Relaxed crystal structures

RbLiTiO3 (Cmcm), relaxed in r2SCAN:
{"group": "Cmcm", "cell": {"a": 5.619, "b": 10.271, "c": 5.485}, "sites": [["Rb", "4c", 0, 0.2305, 0.25], ["Li", "4c", 0, 0.9299, 0.25], ["Ti", "4c", 0, 0.5552, 0.25], ["O", "4c", 0, 0.7254, 0.25], ["O", "8e", 0.2717, 0, 0]]}

RbLiO (Pnma), relaxed in r2SCAN:
{"group": "Pnma", "cell": {"a": 6.523, "b": 3.493, "c": 8.878}, "sites": [["Rb", "4c", 0.4975, 0.75, 0.1789], ["Li", "4c", 0.8977, 0.25, 0.9976], ["O", "4c", 0.1869, 0.25, 0.0481]]}

Rb2TiO3 (Cmcm), relaxed in r2SCAN:
{"group": "Cmcm", "cell": {"a": 12.13, "b": 6.899, "c": 6.008}, "sites": [["Rb", "8g", 0.1543, 0.2976, 0.25], ["Ti", "4c", 0, 0.8365, 0.25], ["O", "4a", 0, 0, 0], ["O", "8g", 0.1215, 0.6952, 0.25]]}

Rb4TiO4 (I-4), relaxed in r2SCAN:
{"group": "I-4", "cell": {"a": 8.224, "c": 6.113}, "sites": [["Rb", "8g", 0.2818, 0.1342, 0.5507], ["Ti", "2a", 0, 0, 0], ["O", "8g", 0.1824, 0.0352, 0.1632]]}

RbLiO (P63/mmc), relaxed in r2SCAN:
{"group": "P6_3/mmc", "cell": {"a": 3.478, "c": 8.761}, "sites": [["Rb", "2a", 0, 0, 0], ["Li", "2c", "1/3", "2/3", 0.25], ["O", "2d", "1/3", "2/3", 0.75]]}

RbLi3O2 (C2/m), relaxed in r2SCAN:
{"group": "C2/m", "cell": {"a": 11.712, "b": 3.351, "c": 7.876, "beta": 112.46}, "sites": [["Rb", "4i", 0.8587, 0, 0.4233], ["Li", "4i", 0.0187, 0, 0.852], ["Li", "4i", 0.6135, 0, 0.1597], ["Li", "4i", 0.6745, 0, 0.9263], ["O", "4i", 0.1633, 0, 0.0884], ["O", "4i", 0.5068, 0, 0.7375]]}

RbLiO (P4/nmm), relaxed in r2SCAN:
{"group": "P4/nmm", "origin": 2, "cell": {"a": 5.776, "c": 3.538}, "sites": [["Rb", "2a", 0.75, 0.25, 0], ["Li", "2c", 0.25, 0.25, 0.3552], ["O", "2c", 0.25, 0.25, 0.8496]]}

RbLiO (Cmce), relaxed in r2SCAN:
{"group": "Cmce", "cell": {"a": 9.348, "b": 6.461, "c": 6.486}, "sites": [["Rb", "8d", 0.3247, 0, 0], ["Li", "8f", 0, 0.1236, 0.8755], ["O", "8f", 0, 0.1696, 0.1674]]}
